Relaxed structures: Fm-3m VN(100) on R-3m ScAlCO(10-11)

8 cells of VN(100) on 2 of ScAlCO(10-11), with [01-3] along [1-210]; the film is strained by +1.4% and −3.5% in the plane and +0.8% along its normal. The learned potential PET-MAD placed the film on the substrate, for up to three pairs of terminations. DFT then relaxed up to 6 Å on each side of the interface, with the rest of the substrate held and the rest of the film rigid, and the same atoms of each slab alone.

The interface (32 Al, 32 C, 48 N, 32 O, 32 Sc and 48 V atoms), relaxed in r2SCAN+rVV10:
224
Lattice="6.5369 0 0 -1.6342 10.0606 0 0 0 48" pbc="T T F"
Sc 3.308 2.546 6.959
O 1.746 7.236 7.433
O 4.786 7.234 7.429
Al 1.696 5.515 7.821
Al 4.864 5.517 7.824
C 4.78 1.399 7.967
C 1.744 1.705 7.954
Sc 3.26 8.502 8.177
Sc -0.014 7.917 8.329
C 3.288 4.583 8.392
C 0.009 4.989 8.519
Al 0.042 1.069 8.643
Al 3.193 0.924 9.024
O 5.023 9.305 9.048
O 1.52 9.19 9.183
Sc 4.918 3.147 9.581
Sc 1.615 3.219 9.556
O 3.327 7.398 10.122
O -0.069 7.387 10.328
Al -0.022 5.569 10.419
Al 3.302 5.568 10.368
C 0 1.947 10.667
C 3.264 1.983 10.745
Sc 1.652 8.354 11.05
Sc 4.912 8.638 11.011
C 1.651 4.982 11.332
C 4.896 4.895 11.35
Al 1.636 1.333 11.711
Al 4.896 1.329 11.711
O 0.032 9.576 11.904
O 3.238 9.564 11.88
Sc 0 3.57 12.434
Sc 3.268 3.57 12.434
O 1.634 7.649 12.998
O 4.903 7.649 12.998
Al 1.634 5.825 13.169
Al 4.903 5.825 13.169
C 1.634 2.202 13.511
C 4.903 2.202 13.511
Sc 0 8.733 13.843
Sc 3.268 8.733 13.843
C 0 5.204 14.176
C 3.268 5.204 14.176
Al 0 1.581 14.517
Al 3.268 1.581 14.517
O 1.634 9.817 14.689
O 4.903 9.817 14.689
Sc 1.634 3.836 15.252
Sc 4.903 3.836 15.252
O 0 7.915 15.816
O 3.269 7.915 15.816
Al 0 6.091 15.988
Al 3.268 6.091 15.988
C 0 2.468 16.329
C 3.268 2.468 16.329
Sc 1.634 8.999 16.661
Sc 4.903 8.999 16.661
C 1.634 5.469 16.994
C 4.903 5.469 16.994
Al 1.634 1.846 17.335
Al 4.903 1.846 17.335
O 1.634 0.022 17.507
O 4.903 0.022 17.507
Sc 0 4.101 18.07
Sc 3.269 4.101 18.07
O 1.634 8.18 18.634
O 4.903 8.18 18.634
Al 1.634 6.356 18.806
Al 4.903 6.356 18.806
C 1.634 2.733 19.147
C 4.903 2.733 19.147
Sc 0 9.264 19.48
Sc 3.268 9.264 19.48
C 0 5.734 19.812
C 3.268 5.734 19.812
Al 0 2.112 20.153
Al 3.268 2.112 20.153
O 0 0.288 20.325
O 3.268 0.288 20.325
Sc 1.634 4.367 20.889
Sc 4.903 4.367 20.889
O 0 8.446 21.452
O 3.268 8.446 21.452
Al 0 6.622 21.624
Al 3.268 6.622 21.624
C 0 2.999 21.965
C 3.268 2.999 21.965
Sc 1.634 9.53 22.298
Sc 4.903 9.53 22.298
C 1.634 6 22.63
C 4.903 6 22.63
Al 1.634 2.377 22.971
Al 4.903 2.377 22.971
O 1.634 0.553 23.143
O 4.903 0.553 23.143
Sc 0.015 4.637 23.687
Sc 3.25 4.633 23.675
O 1.634 8.679 24.224
O 4.924 8.685 24.245
Al 4.906 6.892 24.439
Al 1.637 6.883 24.462
C 1.615 3.281 24.776
C 4.886 3.32 24.77
Sc 3.287 9.709 25.147
Sc 0.001 9.849 25.121
C 0.002 6.226 25.446
C 3.27 6.253 25.529
Al 3.24 2.616 25.733
O 3.336 0.838 25.798
Al -0.026 2.593 25.759
O -0.022 0.792 25.878
Sc 4.884 4.87 26.348
Sc 1.644 4.833 26.579
O 0.215 9.037 26.946
Al 0.072 7.304 27.132
O 3.112 8.978 27.084
Al 3.269 7.183 27.415
C -0.071 3.61 27.541
C 3.131 3.21 27.659
Sc 3.382 0.373 27.873
Sc 4.926 9.584 28.137
C 1.555 6.506 28.326
C 5.02 7.184 28.324
O 5.227 1.138 28.548
Al 1.396 2.642 28.52
Al 4.871 2.871 28.476
O 1.555 0.837 28.587
Sc -0.484 5.386 28.912
V 1.691 6.677 30.138
N 5.002 3.555 30.331
N 4.689 9.654 30.437
N 1.052 2.304 30.537
N 3.633 0.93 30.581
N 0.869 8.481 30.572
V 1.647 0.389 30.723
V 5.588 1.403 30.746
V -1.058 7.806 30.675
N 2.307 4.775 30.757
N -0.264 5.972 30.835
N 3.452 7.196 30.804
V 3.122 2.849 30.887
V 2.756 9.085 30.874
V 0.576 4.113 31.004
V 4.079 5.334 30.989
V 4.789 9.767 32.519
V 3.764 0.977 32.632
V 4.877 3.461 32.583
V 0.736 8.53 32.585
V 0.961 2.101 32.665
N 1.801 0.316 32.769
N 5.622 1.565 32.788
N 2.956 2.834 32.817
V -0.281 5.972 32.796
N 1.522 6.654 32.828
N -1.138 7.851 32.752
N 2.79 9.119 32.77
N 0.313 4.053 32.886
V 2.243 4.777 32.859
N 4.232 5.339 32.883
V 3.37 7.167 32.882
N 3.676 0.934 34.837
N 1.084 2.18 34.806
N 4.958 3.391 34.776
N 0.842 8.491 34.792
N 4.672 9.75 34.773
V 3.045 2.874 34.932
N 2.232 4.74 34.882
N -0.381 5.988 34.891
V 1.605 6.681 34.888
N 3.553 7.199 34.888
V 1.717 0.249 34.975
V 5.685 1.541 34.964
V 0.284 4.026 34.974
V 4.243 5.222 34.964
V -1.066 7.971 34.955
V 2.739 9.094 34.96
N 1.749 0.314 36.92
V 3.69 0.943 36.92
N 5.63 1.571 36.92
V 1.034 2.2 36.92
N 2.975 2.829 36.92
V 4.915 3.458 36.92
N 0.319 4.087 36.92
V 2.26 4.715 36.92
N 4.2 5.344 36.92
V -0.396 5.973 36.92
N 1.545 6.602 36.92
V 3.485 7.23 36.92
N -1.111 7.859 36.92
V 0.83 8.488 36.92
N 2.771 9.117 36.92
V 4.711 9.745 36.92
N 3.697 0.941 38.959
N 1.041 2.198 38.959
N 4.923 3.456 38.959
N 2.267 4.713 38.959
N -0.389 5.971 38.959
N 3.493 7.228 38.959
N 0.837 8.486 38.959
N 4.718 9.743 38.959
V 1.755 0.312 39.086
V 5.636 1.57 39.086
V 2.981 2.828 39.086
V 0.325 4.085 39.086
V 4.206 5.343 39.086
V 1.551 6.6 39.086
V -1.105 7.858 39.086
V 2.776 9.115 39.086
V 3.682 0.944 40.89
V 1.026 2.201 40.89
V 4.907 3.459 40.89
V 2.252 4.716 40.89
V -0.404 5.974 40.89
V 3.478 7.232 40.89
V 0.822 8.489 40.89
V 4.703 9.747 40.89
N 1.747 0.315 41.146
N 5.628 1.573 41.146
N 2.973 2.83 41.146
N 0.317 4.088 41.146
N 4.199 5.346 41.146
N 1.543 6.603 41.146
N -1.113 7.861 41.146
N 2.769 9.118 41.146

The slab of R-3m ScAlCO(10-11) alone (32 Al, 32 C, 32 O and 32 Sc atoms), relaxed in r2SCAN+rVV10:
128
Lattice="6.5369 0 0 -1.6342 10.0606 0 0 0 35.84" pbc="T T F"
Sc 3.308 2.546 6.807
O 1.746 7.236 7.281
O 4.786 7.234 7.276
Al 1.696 5.515 7.668
Al 4.864 5.517 7.671
C 4.78 1.399 7.814
C 1.744 1.705 7.802
Sc 3.26 8.502 8.024
C 3.288 4.583 8.24
Sc -0.014 7.917 8.177
C 0.009 4.989 8.366
Al 0.042 1.069 8.49
Al 3.193 0.924 8.871
O 5.023 9.305 8.896
O 1.52 9.19 9.031
Sc 4.918 3.147 9.429
Sc 1.615 3.219 9.403
O 3.327 7.398 9.97
Al 3.302 5.568 10.216
O -0.069 7.387 10.176
Al -0.022 5.569 10.267
C 0 1.947 10.515
C 3.264 1.983 10.592
Sc 1.652 8.354 10.897
Sc 4.912 8.638 10.859
C 4.896 4.895 11.198
C 1.651 4.982 11.18
Al 1.636 1.333 11.558
Al 4.896 1.329 11.559
O 3.238 9.564 11.728
O 0.032 9.576 11.752
Sc 0 3.57 12.282
Sc 3.268 3.57 12.282
O 1.634 7.649 12.845
O 4.903 7.649 12.845
Al 1.634 5.825 13.017
Al 4.903 5.825 13.017
C 1.634 2.202 13.358
C 4.903 2.202 13.358
Sc 0 8.733 13.691
Sc 3.268 8.733 13.691
C 0 5.204 14.023
C 3.268 5.204 14.023
Al 0 1.581 14.365
Al 3.268 1.581 14.365
O 1.634 9.817 14.536
O 4.903 9.817 14.536
Sc 1.634 3.836 15.1
Sc 4.903 3.836 15.1
O 0 7.915 15.663
O 3.269 7.915 15.663
Al 0 6.091 15.835
Al 3.268 6.091 15.835
C 0 2.468 16.176
C 3.268 2.468 16.176
Sc 1.634 8.999 16.509
Sc 4.903 8.999 16.509
C 1.634 5.469 16.841
C 4.903 5.469 16.841
Al 1.634 1.846 17.183
Al 4.903 1.846 17.183
O 1.634 0.022 17.355
O 4.903 0.022 17.355
Sc 0 4.101 17.918
Sc 3.269 4.101 17.918
O 1.634 8.18 18.481
O 4.903 8.18 18.481
Al 1.634 6.356 18.653
Al 4.903 6.356 18.653
C 1.634 2.733 18.994
C 4.903 2.733 18.994
Sc 0 9.264 19.327
Sc 3.268 9.264 19.327
C 0 5.734 19.66
C 3.268 5.734 19.66
Al 0 2.112 20.001
Al 3.268 2.112 20.001
O 0 0.288 20.173
O 3.268 0.288 20.173
Sc 1.634 4.367 20.736
Sc 4.903 4.367 20.736
O 0 8.446 21.3
O 3.268 8.446 21.3
Al 0 6.622 21.471
Al 3.268 6.622 21.471
C 0 2.999 21.813
C 3.268 2.999 21.813
Sc 1.634 9.53 22.145
Sc 4.903 9.53 22.145
C 1.634 6 22.478
C 4.903 6 22.478
Al 1.634 2.377 22.819
Al 4.903 2.377 22.819
O 1.634 0.553 22.991
O 4.903 0.553 22.991
Sc 0 4.64 23.576
Sc 3.273 4.645 23.553
O 1.613 8.694 24.087
O 4.925 8.707 24.108
Al 1.633 6.882 24.283
Al 4.909 6.888 24.281
C 4.912 3.311 24.647
C 1.616 3.233 24.661
Sc -0.012 9.898 24.937
Sc 3.263 9.689 24.971
C 0.004 6.223 25.256
C 3.27 6.244 25.337
Al -0.029 2.627 25.628
Al 3.286 2.637 25.58
O 3.324 0.824 25.672
O -0.048 0.797 25.864
Sc 1.658 4.986 26.434
Sc 4.879 5.059 26.408
O 0.119 9.058 26.792
O 3.149 8.956 26.904
Al 0.073 7.279 26.968
Al 3.218 7.157 27.309
C 3.26 3.235 27.483
C -0.02 3.621 27.622
Sc 3.281 0.246 27.668
Sc 4.91 9.733 27.798
C 1.533 6.505 28.05
C 5.008 6.83 28.035
Al 1.575 2.659 28.168
Al 4.939 2.656 28.165
O 1.523 0.936 28.55
O 5.02 0.936 28.556
Sc -0.046 5.662 29.029

The strained slab of Fm-3m VN(100) alone (48 N and 48 V atoms), relaxed in r2SCAN+rVV10:
96
Lattice="6.5369 0 0 -1.6342 10.0606 0 0 0 24" pbc="T T F"
N 3.519 1.108 6.64
N 4.865 3.586 6.62
N -0.567 6.139 6.64
N 0.779 8.616 6.62
N 2.144 4.888 6.686
N 4.596 9.918 6.686
N 0.929 2.346 6.827
N 3.381 7.376 6.827
V 1.643 0.364 6.955
V 5.433 1.722 6.963
V 2.947 3.024 6.96
V 0.23 4.287 6.964
V 4.095 5.394 6.955
V 1.348 6.753 6.963
V -1.139 8.055 6.96
V 2.68 9.317 6.964
V 3.644 1.053 8.745
V 4.719 3.615 8.746
V -0.442 6.084 8.745
V 0.633 8.645 8.746
V 0.993 2.475 8.787
V 2.084 4.782 8.8
V 3.444 7.505 8.787
V 4.535 9.812 8.8
N 1.613 0.478 8.875
N 5.548 1.72 8.886
N 2.898 2.926 8.92
N 0.129 4.229 8.921
N 4.065 5.508 8.874
N 1.462 6.751 8.886
N -1.188 7.957 8.92
N 2.581 9.259 8.921
N 3.611 1.069 10.917
N 0.921 2.346 10.926
N 4.751 3.603 10.915
N 2.137 4.85 10.933
N -0.475 6.1 10.917
N 3.373 7.376 10.926
N 0.665 8.634 10.914
N 4.588 9.88 10.933
V 1.656 0.482 11.076
V 5.577 1.76 11.073
V 2.822 2.903 11.086
V 0.137 4.201 11.093
V 4.107 5.511 11.076
V 1.491 6.791 11.073
V -1.263 7.933 11.086
V 2.589 9.23 11.093
N 1.629 0.454 13.033
V 3.569 1.083 13.033
N 5.51 1.711 13.033
V 0.913 2.34 13.033
N 2.854 2.969 13.033
V 4.795 3.598 13.033
N 0.198 4.227 13.033
V 2.139 4.855 13.033
N 4.08 5.484 13.033
V -0.517 6.113 13.033
N 1.424 6.742 13.033
V 3.365 7.37 13.033
N -1.231 7.999 13.033
V 0.709 8.628 13.033
N 2.65 9.257 13.033
V 4.59 9.886 13.033
N 3.576 1.081 15.072
N 0.921 2.338 15.072
N 4.802 3.596 15.072
N 2.146 4.853 15.072
N -0.509 6.111 15.072
N 3.372 7.369 15.072
N 0.716 8.626 15.072
N 4.598 9.884 15.072
V 1.634 0.452 15.199
V 5.516 1.71 15.199
V 2.86 2.968 15.199
V 0.204 4.225 15.199
V 4.086 5.483 15.199
V 1.43 6.74 15.199
V -1.226 7.998 15.199
V 2.656 9.255 15.199
V 3.561 1.084 17.003
V 0.905 2.341 17.003
V 4.787 3.599 17.003
V 2.131 4.856 17.003
V -0.524 6.114 17.003
V 3.357 7.372 17.003
V 0.701 8.629 17.003
V 4.582 9.887 17.003
N 1.627 0.455 17.258
N 5.508 1.713 17.258
N 2.852 2.97 17.258
N 0.197 4.228 17.258
N 4.078 5.486 17.258
N 1.422 6.743 17.258
N -1.233 8.001 17.258
N 2.648 9.258 17.258
